Relaxed structures from a DFT study of interstitial N at the coincidence interface of Si-terminated CoSi2(111) with N-terminated wurtzite AlN(000-1)

They can include metastable forms and reference structures, such as a clean host or a free molecule. Learned potentials proposed many of the starting structures, and made any amorphous part.

A periodic cell (Al52Co36N53Si72), relaxed in r2SCAN with the first 53 atoms held:
213
Lattice="11.2757 0 0 -5.6379 9.765 0 -1.1469 0.1713 22.6088" pbc="T T T"
Co 1.336 0.037 0.411
Co 5.09 0.062 0.425
Co 3.143 3.246 0.444
Co -0.554 3.274 0.433
Co -2.417 6.636 0.377
Co 5.113 6.554 0.401
Co 3.284 9.759 0.373
Co 6.971 3.286 0.582
Si -0.534 5.492 1.172
Si 3.195 5.456 1.185
Si 1.358 8.713 1.197
Si 5.07 2.213 1.343
Si 8.859 2.172 1.307
Si 6.989 5.485 1.274
Si 5.119 8.709 1.316
Si -2.42 8.757 1.317
Si 1.305 2.182 1.351
N 0.176 6.709 19.482
N 4.488 2.232 19.63
N 7.559 2.936 19.614
N -0.649 3.712 19.625
N 2.351 4.533 19.625
N 5.415 5.24 19.62
N -2.798 5.924 19.609
N 3.19 7.514 19.621
N -2.012 8.928 19.637
N 0.988 9.7 19.614
N 9.715 0.719 19.677
N 1.488 1.466 19.693
N -5.023 8.213 19.681
Al 6.229 1.706 20.177
Al 4.09 4 20.186
Al 7.144 4.7 20.184
Al -1.04 5.482 20.207
Al 1.856 6.281 20.202
Al -0.272 8.388 20.196
Al 3.259 0.918 20.273
Al -1.973 2.517 20.271
Al 1.117 3.248 20.291
Al 4.889 6.96 20.266
Al -3.301 7.631 20.295
Al 2.716 9.279 20.291
Al 0.179 0.21 20.4
Si 0.177 4.501 22.486
Si -5.459 7.832 22.547
Si 2.111 7.807 22.468
Si -1.71 7.852 22.473
Si -1.66 1.294 22.553
Si 2.057 1.276 22.568
Si 5.848 1.311 22.583
Si 3.943 4.515 22.59
Si -3.594 4.557 22.588
Co 0.189 6.721 22.59
Si 1.351 6.536 2.706
Si 5.085 6.513 2.74
Si -2.417 6.556 2.742
Si 3.238 9.758 2.748
Si 5.085 0.02 2.775
Si -0.529 3.245 2.773
Si 3.206 3.231 2.793
Si 6.963 3.255 2.84
Si -4.3 9.775 2.789
Co -0.499 5.452 3.435
Co 8.863 2.145 3.535
Co 3.184 5.42 3.467
Co 6.967 5.466 3.513
Co 1.341 8.685 3.466
Co 1.338 2.161 3.624
Co 5.082 2.15 3.626
Co -2.43 8.705 3.588
Co 5.101 8.659 3.557
Si -2.399 4.36 4.14
Si -0.549 1.052 4.343
Si 1.332 4.332 4.338
Si 5.08 4.357 4.276
Si -0.533 7.608 4.285
Si 3.197 7.58 4.298
Si 6.984 1.056 4.351
Si -4.3 7.611 4.36
Si 3.204 1.079 4.453
Si -0.486 5.425 5.732
Si 8.867 2.076 5.779
Si 3.163 5.372 5.775
Si 6.965 5.443 5.752
Si 5.081 8.623 5.82
Si 1.352 8.658 5.79
Si 1.337 2.112 5.898
Si 5.105 2.106 5.885
Si -2.42 8.682 5.861
Co -2.402 4.322 6.365
Co 5.103 4.357 6.589
Co 3.156 7.509 6.593
Co -0.507 7.564 6.583
Co -0.604 0.954 6.674
Co 7.054 1.031 6.772
Co 1.31 4.331 6.769
Co -4.298 7.589 6.769
Co 3.199 1.031 6.868
Si -0.612 3.204 7.099
Si 7.053 3.259 7.079
Si -2.38 6.434 7.088
Si 5.034 6.504 7.138
Si 3.23 3.23 7.285
Si -0.51 9.712 7.305
Si 1.27 6.506 7.487
Si 3.21 9.56 7.452
Si -4.338 9.759 7.472
Si 5.331 3.719 8.744
Si -2.374 4.278 8.664
Si -0.404 1.28 8.815
Si -0.805 7.481 8.841
Si 3.233 7.195 8.852
Si 6.981 0.547 9.013
Si 1.737 4.383 9.025
Si -4.689 7.801 8.995
Co 7.302 2.782 9.275
Co -0.355 3.512 9.282
Co 5.266 5.929 9.286
Co -2.865 6.432 9.275
Co 3.503 2.598 9.448
Co -1.092 9.7 9.467
Co 1.291 6.553 9.944
N 9.829 0.659 10.087
Co 2.833 8.957 10.158
Si 7.064 4.848 10.26
Si -0.876 5.492 10.294
Si 5.567 1.845 10.357
Si 9.222 2.33 10.365
Si 3.836 4.558 10.396
Co -5.044 9.733 10.394
Si 1.201 2.522 10.45
Si -2.983 8.293 10.488
Si 0.495 8.57 10.529
Si 2.851 0.854 10.612
Si 4.826 7.723 10.577
N 6.075 1.82 12.147
N 7.088 4.824 12.1
N -1.084 5.498 12.118
N 9.238 2.503 12.158
N 1.089 3.141 12.191
N 4.016 4.185 12.169
N 1.89 6.268 12.2
N -3.164 7.852 12.247
N -0.132 8.557 12.244
N 4.949 7.159 12.273
N 2.741 9.299 12.283
N 0.224 0.243 12.382
N 3.177 1.014 12.385
Al 9.737 0.706 12.716
Al 7.483 3.033 12.665
Al -0.674 3.713 12.685
Al 5.366 5.379 12.743
Al -2.82 6.039 12.675
Al 6.724 0.104 12.831
Al 4.405 2.369 12.809
Al 2.26 4.559 12.767
Al 0.226 6.761 12.756
Al 3.124 7.558 12.774
Al -4.951 8.325 12.861
Al -1.867 9.066 12.872
Al 1.45 1.457 12.962
N 7.53 3.015 14.589
N -0.683 3.742 14.597
N 5.379 5.281 14.637
N -2.854 6.006 14.59
N 9.726 0.758 14.661
N 4.487 2.304 14.69
N 2.322 4.5 14.662
N 0.161 6.765 14.659
N 3.208 7.519 14.687
N -4.99 8.25 14.736
N -1.96 9.024 14.729
N 1.033 9.818 14.704
N 1.477 1.504 14.804
Al -1.997 2.497 15.213
Al 7.118 4.764 15.214
Al -1.128 5.487 15.2
Al 1.911 6.266 15.227
Al 2.787 9.286 15.244
Al 0.162 0.24 15.301
Al 3.219 1.011 15.313
Al 6.232 1.794 15.264
Al 1.033 3.26 15.29
Al 4.063 4.047 15.268
Al 4.944 7.028 15.267
Al -3.265 7.745 15.277
Al -0.233 8.521 15.268
N -1.987 2.489 17.125
N 7.123 4.738 17.119
N -1.125 5.466 17.087
N 1.922 6.253 17.111
N -0.259 8.5 17.137
N 2.775 9.269 17.147
N 0.172 0.229 17.196
N 3.215 0.98 17.195
N 6.237 1.753 17.155
N 1.05 3.246 17.175
N 4.079 4.013 17.159
N 4.947 7.005 17.162
N -3.286 7.724 17.164
Al 0.176 6.731 17.634
Al 4.5 2.249 17.742
Al 7.562 2.982 17.72
Al -0.684 3.732 17.73
Al 2.338 4.518 17.734
Al 5.395 5.259 17.727
Al -2.834 5.973 17.719
Al 3.204 7.516 17.722
Al -1.993 8.977 17.745
Al 1.035 9.743 17.721
Al 9.718 0.735 17.769
Al 1.471 1.482 17.782
Al -5.022 8.243 17.776

A periodic cell (Al52Co36N53Si72), relaxed in r2SCAN with the first 53 atoms held:
213
Lattice="11.2757 0 0 -5.6379 9.765 0 -1.1469 0.1713 22.6088" pbc="T T T"
Co 1.336 0.037 0.411
Co 5.09 0.062 0.425
Co 3.143 3.246 0.444
Co -0.554 3.274 0.433
Co -2.417 6.636 0.377
Co 5.113 6.554 0.401
Co 3.284 9.759 0.373
Co 6.971 3.286 0.582
Si -0.534 5.492 1.172
Si 3.195 5.456 1.185
Si 1.358 8.713 1.197
Si 5.07 2.213 1.343
Si 8.859 2.172 1.307
Si 6.989 5.485 1.274
Si 5.119 8.709 1.316
Si -2.42 8.757 1.317
Si 1.305 2.182 1.351
N 0.176 6.709 19.482
N 4.488 2.232 19.63
N 7.559 2.936 19.614
N -0.649 3.712 19.625
N 2.351 4.533 19.625
N 5.415 5.24 19.62
N -2.798 5.924 19.609
N 3.19 7.514 19.621
N -2.012 8.928 19.637
N 0.988 9.7 19.614
N 9.715 0.719 19.677
N 1.488 1.466 19.693
N -5.023 8.213 19.681
Al 6.229 1.706 20.177
Al 4.09 4 20.186
Al 7.144 4.7 20.184
Al -1.04 5.482 20.207
Al 1.856 6.281 20.202
Al -0.272 8.388 20.196
Al 3.259 0.918 20.273
Al -1.973 2.517 20.271
Al 1.117 3.248 20.291
Al 4.889 6.96 20.266
Al -3.301 7.631 20.295
Al 2.716 9.279 20.291
Al 0.179 0.21 20.4
Si 0.177 4.501 22.486
Si -5.459 7.832 22.547
Si 2.111 7.807 22.468
Si -1.71 7.852 22.473
Si -1.66 1.294 22.553
Si 2.057 1.276 22.568
Si 5.848 1.311 22.583
Si 3.943 4.515 22.59
Si -3.594 4.557 22.588
Co 0.189 6.721 22.59
Si 8.869 0.029 2.746
Si -2.41 6.581 2.741
Si 1.36 6.574 2.716
Si 5.104 6.568 2.749
Si 1.352 0.041 2.788
Si 5.097 0.052 2.772
Si -0.517 3.277 2.776
Si 3.22 3.272 2.795
Si 6.977 3.273 2.841
Co -0.494 5.498 3.441
Co 3.21 5.481 3.447
Co 6.978 5.486 3.508
Co 1.342 8.726 3.495
Co 1.357 2.187 3.613
Co 5.097 2.181 3.635
Co 8.882 2.169 3.56
Co -2.406 8.732 3.575
Co 5.094 8.74 3.568
Si -2.389 4.388 4.144
Si 1.36 4.38 4.296
Si 5.089 4.397 4.28
Si 3.216 7.641 4.314
Si -4.301 7.654 4.298
Si -0.526 7.656 4.319
Si -0.519 1.123 4.396
Si 7.008 1.107 4.388
Si 3.218 1.105 4.453
Si -0.469 5.513 5.733
Si 3.221 5.486 5.732
Si 8.905 2.166 5.824
Si 6.95 5.526 5.752
Si 1.371 8.737 5.824
Si 5.092 8.784 5.847
Si 1.39 2.174 5.896
Si 5.111 2.187 5.885
Si -2.41 8.724 5.851
Co -2.395 4.426 6.364
Co 1.406 4.412 6.614
Co 5.081 4.418 6.611
Co 3.194 7.638 6.614
Co -4.33 7.703 6.605
Co -0.502 7.647 6.685
Co -0.499 1.165 6.806
Co 3.215 1.042 6.883
Co 7.09 1.112 6.862
Si -0.543 3.412 7.089
Si 7.048 3.368 7.067
Si -2.458 6.52 7.135
Si 5.06 6.584 7.147
Si 5.165 0.064 7.259
Si 3.221 3.251 7.296
Si 1.414 6.504 7.426
Si 3.367 9.652 7.53
Si -4.301 9.746 7.625
Si -2.387 4.256 8.689
Si 5.232 3.729 8.756
Si -0.497 7.019 8.809
Si -4.525 7.366 8.829
Si 1.518 4.26 8.909
Si 3.201 7.373 8.94
Si -0.533 0.964 9.048
Si 7.395 0.678 9.09
Co 7.195 2.862 9.219
Co -1.365 9.013 9.207
Co -0.489 3.204 9.289
Co 5.066 5.888 9.255
Co 3.451 2.515 9.436
Co -2.546 6.405 9.374
N 5.952 0.102 9.961
Co 1.331 6.354 10.037
Co 3.555 9.454 9.986
Si 7.017 4.961 10.183
Si 9.04 2.164 10.32
Si 5.581 1.812 10.366
Si 1.218 2.377 10.416
Si 3.623 4.524 10.359
Si -0.781 5.217 10.36
Co -4.941 9.519 10.388
Si 2.91 0.697 10.537
Si 4.987 7.682 10.532
Si -3.135 8.132 10.575
Si 0.236 8.28 10.616
N 9.179 2.397 12.121
N 3.957 4.117 12.134
N 7.053 4.798 12.051
N 6.054 1.784 12.151
N 1.079 3.042 12.155
N -1.079 5.349 12.165
N 1.871 6.205 12.194
N 4.92 7.108 12.238
N 2.739 9.254 12.16
N 3.193 0.898 12.342
N -3.206 7.746 12.329
N -0.206 8.426 12.303
N 0.199 0.183 12.359
Al 7.446 3.001 12.643
Al 9.707 0.631 12.73
Al -0.697 3.566 12.691
Al 5.318 5.32 12.695
Al -2.831 5.938 12.688
Al 3.11 7.518 12.724
Al 4.368 2.304 12.776
Al 2.229 4.481 12.766
Al 0.201 6.636 12.809
Al 1.072 9.803 12.756
Al 1.461 1.364 12.928
Al -4.993 8.262 12.873
Al -1.917 8.971 12.915
N 7.513 2.975 14.573
N -0.697 3.66 14.6
N 5.354 5.233 14.609
N -2.863 5.939 14.605
N 9.709 0.705 14.661
N 4.463 2.252 14.667
N 2.298 4.448 14.658
N 0.148 6.696 14.687
N 3.184 7.478 14.652
N -5.015 8.201 14.744
N 1.023 9.761 14.651
N 1.473 1.445 14.779
N -1.979 8.97 14.759
Al 6.216 1.742 15.229
Al -2.023 2.443 15.216
Al 7.092 4.717 15.209
Al -1.144 5.414 15.211
Al 1.906 6.216 15.228
Al 2.766 9.237 15.234
Al 0.151 0.195 15.299
Al 3.208 0.965 15.317
Al 1.022 3.197 15.286
Al 4.048 3.997 15.251
Al 4.919 6.979 15.253
Al -3.287 7.686 15.28
Al -0.241 8.471 15.262
N 6.229 1.721 17.133
N -2 2.458 17.126
N 4.071 3.984 17.147
N 7.108 4.709 17.116
N -1.133 5.43 17.094
N 1.92 6.224 17.11
N -0.262 8.473 17.132
N 2.764 9.24 17.139
N 0.165 0.204 17.194
N 3.207 0.955 17.197
N 1.044 3.213 17.171
N 4.933 6.977 17.153
N -3.297 7.692 17.167
Al 0.17 6.703 17.632
Al 4.495 2.225 17.737
Al 7.548 2.955 17.715
Al -0.691 3.701 17.732
Al 2.332 4.49 17.732
Al 5.383 5.234 17.724
Al -2.844 5.944 17.719
Al 3.196 7.491 17.723
Al -2 8.95 17.741
Al 1.027 9.719 17.719
Al 9.709 0.709 17.767
Al 1.465 1.455 17.786
Al -5.032 8.217 17.772

A periodic cell (Al52Co36N53Si72), relaxed in r2SCAN with the first 53 atoms held:
213
Lattice="11.2757 0 0 -5.6379 9.765 0 -1.1469 0.1713 22.6088" pbc="T T T"
Co 1.336 0.037 0.411
Co 5.09 0.062 0.425
Co 3.143 3.246 0.444
Co -0.554 3.274 0.433
Co -2.417 6.636 0.377
Co 5.113 6.554 0.401
Co 3.284 9.759 0.373
Co 6.971 3.286 0.582
Si -0.534 5.492 1.172
Si 3.195 5.456 1.185
Si 1.358 8.713 1.197
Si 5.07 2.213 1.343
Si 8.859 2.172 1.307
Si 6.989 5.485 1.274
Si 5.119 8.709 1.316
Si -2.42 8.757 1.317
Si 1.305 2.182 1.351
N 0.176 6.709 19.482
N 4.488 2.232 19.63
N 7.559 2.936 19.614
N -0.649 3.712 19.625
N 2.351 4.533 19.625
N 5.415 5.24 19.62
N -2.798 5.924 19.609
N 3.19 7.514 19.621
N -2.012 8.928 19.637
N 0.988 9.7 19.614
N 9.715 0.719 19.677
N 1.488 1.466 19.693
N -5.023 8.213 19.681
Al 6.229 1.706 20.177
Al 4.09 4 20.186
Al 7.144 4.7 20.184
Al -1.04 5.482 20.207
Al 1.856 6.281 20.202
Al -0.272 8.388 20.196
Al 3.259 0.918 20.273
Al -1.973 2.517 20.271
Al 1.117 3.248 20.291
Al 4.889 6.96 20.266
Al -3.301 7.631 20.295
Al 2.716 9.279 20.291
Al 0.179 0.21 20.4
Si 0.177 4.501 22.486
Si -5.459 7.832 22.547
Si 2.111 7.807 22.468
Si -1.71 7.852 22.473
Si -1.66 1.294 22.553
Si 2.057 1.276 22.568
Si 5.848 1.311 22.583
Si 3.943 4.515 22.59
Si -3.594 4.557 22.588
Co 0.189 6.721 22.59
Si 1.353 6.533 2.7
Si 5.102 6.533 2.747
Si -2.421 6.554 2.741
Si 3.246 9.761 2.748
Si 5.087 0.024 2.77
Si -0.533 3.229 2.774
Si 3.198 3.224 2.798
Si 6.974 3.252 2.847
Si -4.303 9.769 2.78
Co -0.504 5.444 3.41
Co 3.201 5.432 3.429
Co 6.976 5.47 3.525
Co 1.347 8.688 3.45
Co 1.322 2.128 3.636
Co 5.078 2.15 3.626
Co 8.875 2.131 3.559
Co -2.428 8.708 3.576
Co 5.107 8.684 3.598
Si -2.394 4.355 4.171
Si -0.53 7.601 4.235
Si 6.986 1.059 4.349
Si 1.348 4.331 4.276
Si 5.084 4.362 4.257
Si 3.207 7.581 4.29
Si -4.293 7.624 4.378
Si -0.547 1.048 4.451
Si 3.198 1.07 4.457
Si -0.473 5.411 5.69
Si 3.2 5.385 5.717
Si 8.871 2.083 5.804
Si 6.988 5.456 5.77
Si 1.347 8.646 5.75
Si 1.329 2.047 5.933
Si 5.087 2.101 5.881
Si -2.418 8.689 5.851
Si 5.097 8.679 5.898
Co -2.357 4.316 6.425
Co -0.49 7.552 6.508
Co 1.363 4.319 6.588
Co 5.103 4.367 6.568
Co 3.155 7.498 6.575
Co 7.041 1.034 6.762
Co -4.262 7.636 6.796
Co -0.638 0.993 6.922
Co 3.185 1.001 6.895
Si -0.529 3.246 7.103
Si 7.029 3.262 7.053
Si -2.353 6.452 7.077
Si 5.06 6.517 7.162
Si 3.223 3.223 7.261
Si -0.511 9.688 7.273
Si 1.261 6.443 7.39
Si 3.134 9.512 7.421
Si 1.266 0.077 7.807
Si -2.528 4.335 8.642
Si 5.287 3.761 8.729
Si 1.473 4.257 8.845
Si 3.12 7.1 8.849
Si -0.74 7.444 8.754
Si 6.937 0.518 9.012
Si -4.685 7.611 9.01
Co -0.24 2.383 9.141
Co 7.206 2.78 9.23
Si 10.063 0.428 9.307
Co 5.048 5.925 9.32
Co -2.742 6.478 9.271
Co 3.49 2.569 9.435
Co -1.067 9.652 9.433
N -1.235 3.889 9.843
Co 1.122 6.419 9.841
Si 6.975 4.971 10.2
Co 2.732 8.878 10.151
Co -4.872 9.689 10.204
Si 5.517 1.828 10.345
Si 9.08 2.474 10.352
Si 3.757 4.486 10.422
Si -0.94 5.554 10.38
Si 1.389 2.542 10.477
Si 4.775 7.806 10.534
Si -2.997 8.267 10.51
Si 0.457 8.497 10.526
Si 2.963 0.808 10.639
N 6.056 1.812 12.132
N 9.218 2.476 12.136
N 7.066 4.847 12.061
N 1.091 3.165 12.164
N 4.001 4.162 12.192
N -1.097 5.49 12.179
N 1.896 6.256 12.24
N 4.941 7.207 12.232
N 0.2 0.27 12.295
N -3.175 7.848 12.273
N -0.141 8.531 12.252
N 2.739 9.305 12.252
N 3.193 0.999 12.42
Al 7.45 3.044 12.644
Al 9.726 0.702 12.736
Al -0.687 3.696 12.7
Al 5.344 5.406 12.706
Al -2.844 6.038 12.695
Al 4.407 2.363 12.835
Al 2.261 4.561 12.803
Al 0.23 6.747 12.782
Al 3.121 7.562 12.765
Al -4.963 8.359 12.835
Al 1.076 9.86 12.806
Al 1.437 1.447 12.936
Al -1.868 9.046 12.893
N 7.52 3.02 14.572
N -0.688 3.731 14.599
N 5.369 5.294 14.615
N -2.866 6.003 14.603
N 9.718 0.759 14.661
N 4.488 2.305 14.706
N 2.317 4.494 14.686
N 0.158 6.762 14.679
N 3.204 7.527 14.681
N -4.999 8.267 14.717
N -1.962 9.019 14.745
N 1.031 9.816 14.689
N 1.468 1.504 14.783
Al -2.01 2.498 15.215
Al 7.102 4.767 15.21
Al -1.137 5.484 15.203
Al 1.911 6.268 15.229
Al 2.779 9.285 15.246
Al 0.157 0.245 15.303
Al 3.212 1.01 15.31
Al 6.231 1.79 15.261
Al 1.028 3.253 15.298
Al 4.065 4.052 15.27
Al 4.942 7.038 15.257
Al -3.278 7.747 15.275
Al -0.234 8.52 15.274
N -1.993 2.489 17.123
N 7.116 4.736 17.116
N -1.129 5.463 17.088
N 1.923 6.254 17.113
N -0.26 8.501 17.141
N 2.773 9.27 17.147
N 0.169 0.231 17.195
N 3.208 0.982 17.193
N 6.237 1.751 17.152
N 1.046 3.243 17.178
N 4.079 4.016 17.16
N 4.946 7.008 17.155
N -3.293 7.724 17.163
Al 0.174 6.731 17.634
Al 4.498 2.25 17.74
Al 7.556 2.982 17.721
Al -0.688 3.731 17.732
Al 2.337 4.518 17.734
Al 5.392 5.262 17.729
Al -2.839 5.972 17.718
Al 3.204 7.516 17.722
Al -1.997 8.977 17.743
Al 1.033 9.743 17.725
Al 9.714 0.736 17.771
Al 1.469 1.481 17.787
Al -5.025 8.244 17.777

A periodic cell (Al52Co36N53Si72), relaxed in r2SCAN with the first 53 atoms held:
213
Lattice="11.2757 0 0 -5.6379 9.765 0 -1.1469 0.1713 22.6088" pbc="T T T"
Co 1.336 0.037 0.411
Co 5.09 0.062 0.425
Co 3.143 3.246 0.444
Co -0.554 3.274 0.433
Co -2.417 6.636 0.377
Co 5.113 6.554 0.401
Co 3.284 9.759 0.373
Co 6.971 3.286 0.582
Si -0.534 5.492 1.172
Si 3.195 5.456 1.185
Si 1.358 8.713 1.197
Si 5.07 2.213 1.343
Si 8.859 2.172 1.307
Si 6.989 5.485 1.274
Si 5.119 8.709 1.316
Si -2.42 8.757 1.317
Si 1.305 2.182 1.351
N 0.176 6.709 19.482
N 4.488 2.232 19.63
N 7.559 2.936 19.614
N -0.649 3.712 19.625
N 2.351 4.533 19.625
N 5.415 5.24 19.62
N -2.798 5.924 19.609
N 3.19 7.514 19.621
N -2.012 8.928 19.637
N 0.988 9.7 19.614
N 9.715 0.719 19.677
N 1.488 1.466 19.693
N -5.023 8.213 19.681
Al 6.229 1.706 20.177
Al 4.09 4 20.186
Al 7.144 4.7 20.184
Al -1.04 5.482 20.207
Al 1.856 6.281 20.202
Al -0.272 8.388 20.196
Al 3.259 0.918 20.273
Al -1.973 2.517 20.271
Al 1.117 3.248 20.291
Al 4.889 6.96 20.266
Al -3.301 7.631 20.295
Al 2.716 9.279 20.291
Al 0.179 0.21 20.4
Si 0.177 4.501 22.486
Si -5.459 7.832 22.547
Si 2.111 7.807 22.468
Si -1.71 7.852 22.473
Si -1.66 1.294 22.553
Si 2.057 1.276 22.568
Si 5.848 1.311 22.583
Si 3.943 4.515 22.59
Si -3.594 4.557 22.588
Co 0.189 6.721 22.59
Si 1.355 6.538 2.705
Si 5.095 6.524 2.747
Si -2.416 6.555 2.741
Si 3.247 9.759 2.75
Si -0.525 3.238 2.772
Si 3.204 3.234 2.799
Si 6.973 3.251 2.845
Si -4.304 9.773 2.789
Si -0.546 9.784 2.774
Co -0.495 5.448 3.419
Co 3.191 5.436 3.458
Co 6.976 5.467 3.521
Co 1.355 8.685 3.466
Co 1.335 2.148 3.635
Co 5.082 2.146 3.621
Co 8.879 2.139 3.551
Co -2.428 8.706 3.577
Co 5.102 8.668 3.588
Si -2.387 4.357 4.15
Si 6.998 1.056 4.346
Si 1.341 4.327 4.322
Si 5.084 4.36 4.257
Si -0.527 7.605 4.252
Si 3.21 7.588 4.334
Si -0.54 1.047 4.411
Si -4.296 7.62 4.377
Si 3.2 1.067 4.461
Si -0.483 5.409 5.706
Si 8.884 2.073 5.805
Si 3.18 5.398 5.752
Si 6.974 5.452 5.768
Si 1.369 8.661 5.788
Si 1.327 2.067 5.93
Si 5.112 2.085 5.871
Si -2.433 8.684 5.855
Si 5.09 8.655 5.886
Co -2.38 4.31 6.38
Co -0.511 7.57 6.522
Co 5.089 4.358 6.553
Co 1.339 4.326 6.695
Co 3.157 7.518 6.664
Co -0.605 0.984 6.792
Co 7.053 1.033 6.755
Co -4.274 7.607 6.792
Co 3.181 0.984 6.907
Si 7.051 3.267 7.053
Si -2.365 6.436 7.081
Si -0.576 3.202 7.165
Si 3.266 3.174 7.205
Si 5.07 6.504 7.168
Si -0.498 9.702 7.281
Si 1.222 6.492 7.389
Si 3.222 9.595 7.56
Si -4.37 9.748 7.734
Si 5.32 3.733 8.703
Si -2.386 4.324 8.669
Si -0.758 7.498 8.795
Si 1.893 4.233 8.851
Si 3.064 7.269 8.911
Si 6.994 0.572 9.005
Si -0.558 1.274 9.038
Si -4.695 7.524 9.018
Co 7.26 2.843 9.241
Co -0.235 3.729 9.304
Co 4.983 5.897 9.329
Co -2.729 6.456 9.281
Co 3.523 2.502 9.403
Co -1.035 9.713 9.439
N 2.87 5.519 9.653
Co 1.099 6.429 9.979
Si 6.979 4.992 10.17
Co 2.752 9.019 10.213
Si 5.574 1.85 10.343
Si 9.185 2.458 10.267
Co -4.903 9.653 10.258
Si 1.24 2.495 10.388
Si -0.973 5.561 10.364
Si 3.883 4.313 10.503
Si 4.802 7.87 10.533
Si -2.988 8.252 10.491
Si 0.505 8.534 10.528
Si 2.898 0.799 10.607
N 7.057 4.859 12.044
N 6.072 1.822 12.131
N 9.24 2.492 12.081
N 1.089 3.125 12.144
N 4.008 4.145 12.241
N -1.127 5.503 12.172
N 1.85 6.261 12.248
N 4.929 7.188 12.223
N -0.14 8.552 12.249
N 2.748 9.315 12.248
N 0.208 0.255 12.294
N -3.175 7.848 12.262
N 3.183 1.002 12.383
Al 7.474 3.054 12.607
Al 9.738 0.715 12.715
Al -0.676 3.706 12.653
Al 5.353 5.408 12.722
Al -2.858 6.042 12.696
Al 6.719 0.106 12.81
Al 4.412 2.338 12.841
Al 2.232 4.552 12.786
Al 0.198 6.763 12.79
Al 3.11 7.555 12.757
Al -4.968 8.342 12.832
Al 1.443 1.446 12.929
Al -1.873 9.054 12.876
N 9.72 0.764 14.645
N 7.527 3.023 14.551
N -0.688 3.735 14.575
N 5.368 5.292 14.623
N -2.875 6.005 14.604
N 4.487 2.296 14.707
N 2.309 4.493 14.672
N 0.142 6.768 14.684
N 3.199 7.526 14.674
N -5.003 8.263 14.714
N -1.967 9.024 14.733
N 1.033 9.818 14.69
N 1.469 1.5 14.779
Al -2.006 2.504 15.2
Al 7.102 4.764 15.208
Al -1.143 5.482 15.197
Al 1.901 6.268 15.219
Al 2.781 9.287 15.24
Al 0.156 0.244 15.297
Al 3.208 1.008 15.313
Al 6.238 1.794 15.256
Al 1.021 3.252 15.286
Al 4.058 4.049 15.263
Al 4.937 7.037 15.258
Al -3.28 7.749 15.272
Al -0.24 8.527 15.272
N 6.238 1.753 17.149
N -1.993 2.489 17.115
N 7.115 4.734 17.114
N -1.132 5.462 17.085
N 1.92 6.254 17.108
N -0.262 8.504 17.14
N 2.773 9.27 17.142
N 0.168 0.231 17.191
N 3.207 0.982 17.195
N 1.044 3.243 17.171
N 4.076 4.015 17.155
N 4.944 7.008 17.155
N -3.294 7.726 17.161
Al 0.171 6.731 17.63
Al 4.498 2.25 17.738
Al 7.558 2.982 17.72
Al -0.689 3.731 17.73
Al 2.333 4.518 17.731
Al 5.39 5.26 17.726
Al -2.84 5.972 17.716
Al 3.201 7.515 17.72
Al -1.999 8.977 17.744
Al 1.033 9.745 17.722
Al 9.713 0.737 17.768
Al 1.467 1.482 17.785
Al -5.027 8.244 17.776
